Relaxed structures from a DFT study of the Ti vacancy on Si-terminated C49 TiSi2(021)

They can include metastable forms and reference structures, such as a clean host or a free molecule. Learned potentials proposed many of the starting structures, and made any amorphous part.

A slab (Si144Ti71), relaxed in r2SCAN with the first 84 atoms held:
215
Lattice="10.5808 15.2797 0 -10.5808 15.2797 0 0 0 24" pbc="T T F"
Si -1.763 3.046 6.5
Si 1.763 3.046 6.5
Si -7.054 10.686 6.5
Si -3.527 10.686 6.5
Si 0 10.686 6.5
Si 3.527 10.686 6.5
Si 7.054 10.686 6.5
Si -5.29 18.326 6.5
Si -1.764 18.326 6.5
Si 1.763 18.326 6.5
Si 5.29 18.326 6.5
Si 0 25.966 6.5
Si -3.527 7.56 6.866
Si 0 7.56 6.866
Si 3.527 7.56 6.866
Si -8.817 15.2 6.866
Si -5.29 15.2 6.866
Si -1.763 15.2 6.866
Si 1.763 15.2 6.866
Si 5.29 15.2 6.866
Si 8.817 15.2 6.866
Si -3.527 22.839 6.866
Si 0 22.839 6.866
Si 3.527 22.839 6.866
Ti 0 4.976 7.518
Ti -5.29 12.616 7.518
Ti -1.764 12.616 7.518
Ti 1.763 12.616 7.518
Ti 5.29 12.616 7.518
Ti -7.054 20.256 7.518
Ti -3.527 20.256 7.518
Ti 0 20.256 7.518
Ti 3.527 20.256 7.518
Ti 7.054 20.256 7.518
Ti -1.764 27.896 7.518
Ti 1.763 27.896 7.518
Ti 0 1.678 7.794
Ti -5.29 9.318 7.794
Ti -1.763 9.318 7.794
Ti 1.764 9.318 7.794
Ti 5.29 9.318 7.794
Ti -7.054 16.958 7.794
Ti -3.527 16.958 7.794
Ti 0 16.958 7.794
Ti 3.527 16.958 7.794
Ti 7.054 16.958 7.794
Ti -1.764 24.598 7.794
Ti 1.764 24.598 7.794
Si -1.764 6.735 8.446
Si 1.763 6.735 8.446
Si -7.054 14.375 8.446
Si -3.527 14.375 8.446
Si 0 14.375 8.446
Si 3.527 14.375 8.446
Si 7.054 14.375 8.446
Si -5.29 22.015 8.446
Si -1.764 22.015 8.446
Si 1.763 22.015 8.446
Si 5.29 22.015 8.446
Si 0 29.654 8.446
Si -1.764 3.609 8.812
Si 1.764 3.609 8.812
Si -7.054 11.248 8.812
Si -3.527 11.248 8.812
Si 0 11.248 8.812
Si 3.527 11.248 8.812
Si 7.054 11.248 8.812
Si -5.29 18.888 8.812
Si -1.763 18.888 8.812
Si 1.763 18.888 8.812
Si 5.29 18.888 8.812
Si 0 26.528 8.812
Si -3.527 9.022 9.653
Si 0 9.022 9.653
Si 3.527 9.022 9.653
Si -8.817 16.662 9.653
Si -5.29 16.662 9.653
Si -1.764 16.662 9.653
Si 1.763 16.662 9.653
Si 5.29 16.662 9.653
Si 8.817 16.662 9.653
Si -3.527 24.302 9.653
Si 0 24.302 9.653
Si 3.527 24.302 9.653
Si -3.525 5.893 10.038
Si 0.005 5.892 10.041
Si 3.525 5.887 10.021
Si -8.817 13.53 10.037
Si -5.29 13.531 10.037
Si -1.764 13.53 10.037
Si 1.766 13.527 10.037
Si 5.29 13.523 10.039
Si 8.815 13.527 10.037
Si -3.525 21.166 10.021
Si -0.005 21.172 10.042
Si 3.525 21.173 10.039
Ti -0.004 3.324 10.666
Ti 5.29 10.942 10.67
Ti -5.29 10.96 10.668
Ti -1.762 10.958 10.668
Ti 1.766 10.954 10.664
Ti -7.045 18.611 10.676
Ti -3.536 18.61 10.676
Ti 0.004 18.604 10.666
Ti 3.526 18.602 10.669
Ti 7.054 18.602 10.669
Ti -1.766 26.234 10.663
Ti 1.762 26.237 10.668
Ti 5.29 7.667 10.925
Ti -0.004 0.025 10.981
Ti -5.29 7.667 10.984
Ti -1.753 7.665 10.99
Ti 1.781 7.662 10.997
Ti -7.056 15.302 10.979
Ti -3.525 15.302 10.979
Ti 0.004 15.305 10.981
Ti 3.528 15.302 10.984
Ti 7.053 15.302 10.984
Ti -1.781 22.942 10.997
Ti 1.753 22.945 10.99
Si -1.762 5.088 11.632
Si 1.772 5.085 11.632
Si -7.055 12.722 11.63
Si -3.526 12.722 11.63
Si 0.002 12.717 11.626
Si 3.529 12.71 11.628
Si 7.052 12.71 11.628
Si -1.772 20.364 11.632
Si 1.762 20.367 11.632
Si 5.29 20.366 11.631
Si -0.002 27.997 11.626
Si -5.291 20.418 11.679
Si -3.525 9.646 12.002
Si 0.007 9.647 12.005
Si 3.528 9.584 11.992
Si -8.823 17.298 11.995
Si -5.29 17.269 12
Si -1.758 17.298 11.995
Si 1.765 17.285 12.001
Si 5.29 17.284 12.003
Si 8.816 17.285 12.001
Si -3.528 24.865 11.992
Si -0.007 24.926 12.005
Si 3.525 24.926 12.002
Si 3.65 7.32 12.825
Si -3.523 7.428 12.826
Si 0.026 7.426 12.831
Si -8.823 15.073 12.821
Si -5.29 15.053 12.825
Si -1.758 15.073 12.821
Si 1.767 15.067 12.828
Si 5.29 15.066 12.828
Si 8.814 15.067 12.828
Si -3.649 22.602 12.826
Si -0.026 22.706 12.831
Si 3.523 22.707 12.826
Si 0.005 4.211 13.287
Si -5.29 11.841 13.29
Si -1.764 11.837 13.286
Si 1.764 11.827 13.271
Si 5.291 11.834 13.282
Si -7.024 19.481 13.283
Si -3.557 19.482 13.283
Si -0.005 19.491 13.287
Si 3.525 19.486 13.29
Si 7.056 19.486 13.29
Si -1.763 27.107 13.27
Si 1.764 27.117 13.286
Ti -0.001 1.601 13.833
Ti -5.29 9.242 13.832
Ti -1.756 9.237 13.832
Ti 1.795 9.24 13.826
Ti 5.29 9.216 13.8
Ti -7.076 16.873 13.804
Ti -3.505 16.873 13.804
Ti 0.001 16.881 13.833
Ti 3.525 16.882 13.838
Ti 7.056 16.882 13.838
Ti -1.794 24.521 13.826
Ti 1.756 24.516 13.832
Ti -1.754 6.036 14.107
Ti 1.807 6.034 14.124
Ti -7.054 13.671 14.103
Ti -3.527 13.671 14.103
Ti 0.006 13.65 14.098
Ti 3.528 13.65 14.098
Ti 7.053 13.65 14.098
Ti -1.807 21.313 14.125
Ti 1.754 21.316 14.107
Ti 5.29 21.307 14.102
Ti -0.006 28.93 14.098
Si -1.76 3.506 14.814
Si 1.775 3.512 14.791
Si -7.057 11.134 14.814
Si -3.523 11.134 14.814
Si 0.007 11.107 14.797
Si 3.516 11.1 14.788
Si 7.066 11.1 14.788
Si -5.291 18.654 14.812
Si -1.775 18.791 14.791
Si 1.761 18.785 14.814
Si 5.29 18.775 14.811
Si -0.007 26.387 14.797
Si 3.894 7.379 15.116
Si -3.523 7.68 15.121
Si 0.055 7.677 15.127
Si -8.827 15.304 15.118
Si -1.754 15.304 15.118
Si 1.765 15.305 15.125
Si 5.29 15.303 15.124
Si 8.816 15.305 15.125
Si -5.29 15.36 15.122
Si -3.894 22.658 15.116
Si -0.056 22.957 15.127
Si 3.523 22.959 15.121

A slab (Si144Ti71), relaxed in r2SCAN with the first 84 atoms held:
215
Lattice="10.5808 15.2797 0 -10.5808 15.2797 0 0 0 24" pbc="T T F"
Si -1.763 3.046 6.5
Si 1.763 3.046 6.5
Si -7.054 10.686 6.5
Si -3.527 10.686 6.5
Si 0 10.686 6.5
Si 3.527 10.686 6.5
Si 7.054 10.686 6.5
Si -5.29 18.326 6.5
Si -1.764 18.326 6.5
Si 1.763 18.326 6.5
Si 5.29 18.326 6.5
Si 0 25.966 6.5
Si -3.527 7.56 6.866
Si 0 7.56 6.866
Si 3.527 7.56 6.866
Si -8.817 15.2 6.866
Si -5.29 15.2 6.866
Si -1.763 15.2 6.866
Si 1.763 15.2 6.866
Si 5.29 15.2 6.866
Si 8.817 15.2 6.866
Si -3.527 22.839 6.866
Si 0 22.839 6.866
Si 3.527 22.839 6.866
Ti 0 4.976 7.518
Ti -5.29 12.616 7.518
Ti -1.764 12.616 7.518
Ti 1.763 12.616 7.518
Ti 5.29 12.616 7.518
Ti -7.054 20.256 7.518
Ti -3.527 20.256 7.518
Ti 0 20.256 7.518
Ti 3.527 20.256 7.518
Ti 7.054 20.256 7.518
Ti -1.764 27.896 7.518
Ti 1.763 27.896 7.518
Ti 0 1.678 7.794
Ti -5.29 9.318 7.794
Ti -1.763 9.318 7.794
Ti 1.764 9.318 7.794
Ti 5.29 9.318 7.794
Ti -7.054 16.958 7.794
Ti -3.527 16.958 7.794
Ti 0 16.958 7.794
Ti 3.527 16.958 7.794
Ti 7.054 16.958 7.794
Ti -1.764 24.598 7.794
Ti 1.764 24.598 7.794
Si -1.764 6.735 8.446
Si 1.763 6.735 8.446
Si -7.054 14.375 8.446
Si -3.527 14.375 8.446
Si 0 14.375 8.446
Si 3.527 14.375 8.446
Si 7.054 14.375 8.446
Si -5.29 22.015 8.446
Si -1.764 22.015 8.446
Si 1.763 22.015 8.446
Si 5.29 22.015 8.446
Si 0 29.654 8.446
Si -1.764 3.609 8.812
Si 1.764 3.609 8.812
Si -7.054 11.248 8.812
Si -3.527 11.248 8.812
Si 0 11.248 8.812
Si 3.527 11.248 8.812
Si 7.054 11.248 8.812
Si -5.29 18.888 8.812
Si -1.763 18.888 8.812
Si 1.763 18.888 8.812
Si 5.29 18.888 8.812
Si 0 26.528 8.812
Si -3.527 9.022 9.653
Si 0 9.022 9.653
Si 3.527 9.022 9.653
Si -8.817 16.662 9.653
Si -5.29 16.662 9.653
Si -1.764 16.662 9.653
Si 1.763 16.662 9.653
Si 5.29 16.662 9.653
Si 8.817 16.662 9.653
Si -3.527 24.302 9.653
Si 0 24.302 9.653
Si 3.527 24.302 9.653
Si -3.525 5.896 10.038
Si -0.006 5.893 10.018
Si 3.527 5.899 10.004
Si -8.816 13.534 10.039
Si -5.29 13.535 10.038
Si -1.762 13.533 10.037
Si 1.767 13.523 10.039
Si 5.288 13.518 10.038
Si 8.814 13.525 10.037
Si -3.524 21.175 10.018
Si 0.001 21.178 10.039
Si 3.53 21.174 10.039
Ti -0.002 3.327 10.672
Ti 1.768 10.94 10.68
Ti 5.287 10.934 10.676
Ti -5.288 10.963 10.67
Ti -1.765 10.961 10.663
Ti -7.056 18.629 10.693
Ti -3.521 18.611 10.67
Ti 0.005 18.608 10.668
Ti 3.529 18.605 10.67
Ti 7.049 18.605 10.666
Ti -1.769 26.233 10.666
Ti 1.766 26.244 10.669
Ti 1.777 7.668 10.948
Ti -0.005 0.024 10.982
Ti -5.279 7.669 10.99
Ti -1.747 7.665 10.998
Ti 5.256 7.653 10.994
Ti -7.053 15.302 10.98
Ti -3.522 15.307 10.982
Ti 0.003 15.306 10.984
Ti 3.529 15.301 10.984
Ti 7.048 15.299 10.981
Ti -1.787 22.945 11.005
Ti 1.764 22.949 10.985
Si -1.765 5.088 11.629
Si -7.051 12.727 11.634
Si -3.525 12.724 11.628
Si 0.003 12.715 11.626
Si 3.529 12.704 11.629
Si 7.046 12.702 11.629
Si -1.756 20.376 11.628
Si 1.766 20.371 11.633
Si 5.295 20.37 11.635
Si -0.003 28.001 11.627
Si 1.733 5.163 11.653
Si -5.252 20.424 11.651
Si 3.528 9.505 12.005
Si -0.015 9.595 11.98
Si -3.518 9.652 12.005
Si -8.822 17.255 11.981
Si -5.279 17.265 11.978
Si -1.756 17.296 11.996
Si 1.767 17.289 12.002
Si 5.292 17.284 12.001
Si 8.803 17.29 11.991
Si -3.54 24.842 12.008
Si 0.003 24.94 12
Si 3.533 24.931 12
Si 0.126 7.337 12.822
Si -3.501 7.436 12.831
Si -8.818 15.056 12.83
Si -5.281 15.064 12.828
Si -1.756 15.077 12.827
Si 1.768 15.071 12.828
Si 5.291 15.065 12.827
Si 8.8 15.064 12.821
Si -0.003 22.722 12.822
Si 3.533 22.713 12.827
Si -3.678 22.575 12.871
Si 3.426 7.189 12.957
Si -7.058 19.425 13.098
Si 0.021 4.229 13.245
Si -5.29 11.849 13.293
Si -1.766 11.843 13.27
Si 5.294 11.814 13.272
Si 1.761 11.856 13.275
Si -3.538 19.542 13.254
Si 0.004 19.494 13.294
Si 3.532 19.492 13.292
Si 7.065 19.494 13.294
Si -1.764 27.111 13.27
Si 1.769 27.133 13.292
Ti -0.03 1.609 13.801
Ti -5.28 9.249 13.834
Ti -1.727 9.257 13.838
Ti 1.738 9.274 13.777
Ti -7.039 16.872 13.8
Ti -3.517 16.922 13.819
Ti 0.002 16.892 13.835
Ti 3.534 16.889 13.837
Ti 7.055 16.887 13.837
Ti -1.761 24.526 13.806
Ti 1.77 24.533 13.828
Ti 5.268 9.207 13.874
Ti -1.726 6.047 14.112
Ti 7.045 13.642 14.097
Ti -7.049 13.689 14.111
Ti -3.52 13.676 14.1
Ti 0.001 13.668 14.1
Ti 3.533 13.655 14.097
Ti 1.765 21.32 14.105
Ti 5.306 21.324 14.106
Ti -1.767 21.353 14.124
Ti -0.005 28.955 14.102
Si 1.694 3.281 14.829
Si -1.723 3.53 14.8
Si -7.053 11.149 14.818
Si -3.515 11.128 14.803
Si -0.013 11.119 14.784
Si 3.528 11.116 14.783
Si 7.062 11.078 14.78
Si -5.283 18.711 14.795
Si -1.79 18.828 14.797
Si 1.766 18.783 14.812
Si 5.297 18.792 14.815
Si -0.003 26.415 14.801
Si 0.347 7.417 15.116
Si -3.477 7.69 15.127
Si -1.765 15.333 15.122
Si 1.766 15.317 15.123
Si 5.297 15.309 15.123
Si 8.804 15.311 15.117
Si -8.833 15.378 15.122
Si -5.269 15.362 15.123
Si -3.656 22.844 15.142
Si -0.004 22.982 15.116
Si 3.535 22.97 15.121
Ti 3.403 4.978 15.321
Si 2.88 7.485 15.26
